Relaxed structures: Fm-3m NbN(100) on R3m InGaZnO4(11-20)

10 cells of NbN(100) on 2 of InGaZnO4(11-20), with [010] along [1-10-1]; the film is strained by +2.4% and −1.0% in the plane and +0.0% along its normal. The learned potential PET-MAD placed the film on the substrate, for up to three pairs of terminations. DFT then relaxed up to 6 Å on each side of the interface, with the rest of the substrate held and the rest of the film rigid, and the same atoms of each slab alone.

The strained slab of Fm-3m NbN(100) alone (60 N and 60 Nb atoms), relaxed in r2SCAN+rVV10:
120
Lattice="1.911 8.5737 0 -11.4659 0 0 0 0 25.6" pbc="T T F"
N -4.189 1.11 7.076
N -3.234 5.396 7.12
N -8.52 1.966 7.229
N -1.462 2.826 7.198
N -5.842 3.657 7.157
N -10.259 4.51 7.247
N -7.559 6.262 7.163
N -0.49 7.113 7.204
N -4.874 7.942 7.167
N -11.204 0.234 7.286
Nb -2.089 0.704 7.496
Nb -6.312 1.507 7.491
Nb -10.732 2.373 7.516
Nb -3.671 3.235 7.494
Nb -8.018 4.122 7.504
Nb -1.104 4.997 7.509
Nb -5.405 5.79 7.489
Nb -9.725 6.63 7.507
Nb -2.713 7.532 7.495
Nb -7.04 8.383 7.509
Nb -4.046 1.115 9.409
Nb -3.081 5.401 9.428
Nb -11.245 0.385 9.514
Nb -8.35 1.867 9.507
Nb -1.289 2.7 9.477
Nb -5.861 3.799 9.456
Nb -10.282 4.665 9.503
Nb -7.402 6.166 9.48
Nb -0.349 6.992 9.487
Nb -4.934 8.093 9.458
N -1.951 0.594 9.601
N -6.163 1.623 9.56
N -10.533 2.467 9.569
N -3.611 3.264 9.555
N -8.108 4.071 9.578
N -0.985 4.874 9.616
N -5.21 5.914 9.564
N -9.594 6.756 9.561
N -2.676 7.556 9.552
N -7.173 8.361 9.583
N -4.216 1.108 11.634
N -11.335 0.221 11.706
N -8.554 1.976 11.691
N -1.496 2.815 11.684
N -5.942 3.68 11.672
N -10.378 4.509 11.696
N -3.267 5.396 11.65
N -7.602 6.263 11.666
N -0.537 7.103 11.691
N -4.987 7.964 11.677
Nb -2.091 0.695 11.839
Nb -6.385 1.516 11.785
Nb -10.765 2.344 11.773
Nb -3.747 3.249 11.808
Nb -8.182 4.146 11.811
Nb -1.133 4.974 11.838
Nb -5.441 5.805 11.797
Nb -9.804 6.626 11.769
Nb -2.794 7.537 11.809
Nb -7.23 8.422 11.811
Nb -10.912 0.233 13.895
N -1.644 0.662 13.895
Nb -3.842 1.091 13.895
N -6.04 1.519 13.895
Nb -8.237 1.948 13.895
N -10.435 2.377 13.895
Nb -1.167 2.805 13.895
N -3.364 3.234 13.895
Nb -5.562 3.663 13.895
N -7.759 4.091 13.895
Nb -9.957 4.52 13.895
N -0.689 4.949 13.895
Nb -2.886 5.377 13.895
N -5.084 5.806 13.895
Nb -7.282 6.235 13.895
N -9.479 6.663 13.895
Nb -0.211 7.092 13.895
N -2.409 7.521 13.895
Nb -4.606 7.949 13.895
N -6.804 8.378 13.895
N -10.904 0.232 16.056
N -3.833 1.089 16.056
N -8.228 1.946 16.056
N -1.158 2.804 16.056
N -5.553 3.661 16.056
N -9.948 4.519 16.056
N -2.878 5.376 16.056
N -7.273 6.233 16.056
N -0.202 7.091 16.056
N -4.598 7.948 16.056
Nb -1.634 0.661 16.235
Nb -6.029 1.518 16.235
Nb -10.425 2.375 16.235
Nb -3.354 3.233 16.235
Nb -7.749 4.09 16.235
Nb -0.679 4.947 16.235
Nb -5.074 5.805 16.235
Nb -9.469 6.662 16.235
Nb -2.398 7.52 16.235
Nb -6.794 8.377 16.235
Nb -10.903 0.233 18.157
Nb -3.832 1.09 18.157
Nb -8.227 1.947 18.157
Nb -1.157 2.805 18.157
Nb -5.552 3.662 18.157
Nb -9.947 4.519 18.157
Nb -2.877 5.377 18.157
Nb -7.272 6.234 18.157
Nb -0.201 7.092 18.157
Nb -4.596 7.949 18.157
N -1.633 0.662 18.428
N -6.028 1.52 18.428
N -10.423 2.377 18.428
N -3.352 3.235 18.428
N -7.748 4.092 18.428
N -0.677 4.949 18.428
N -5.072 5.807 18.428
N -9.468 6.664 18.428
N -2.397 7.521 18.428
N -6.792 8.379 18.428
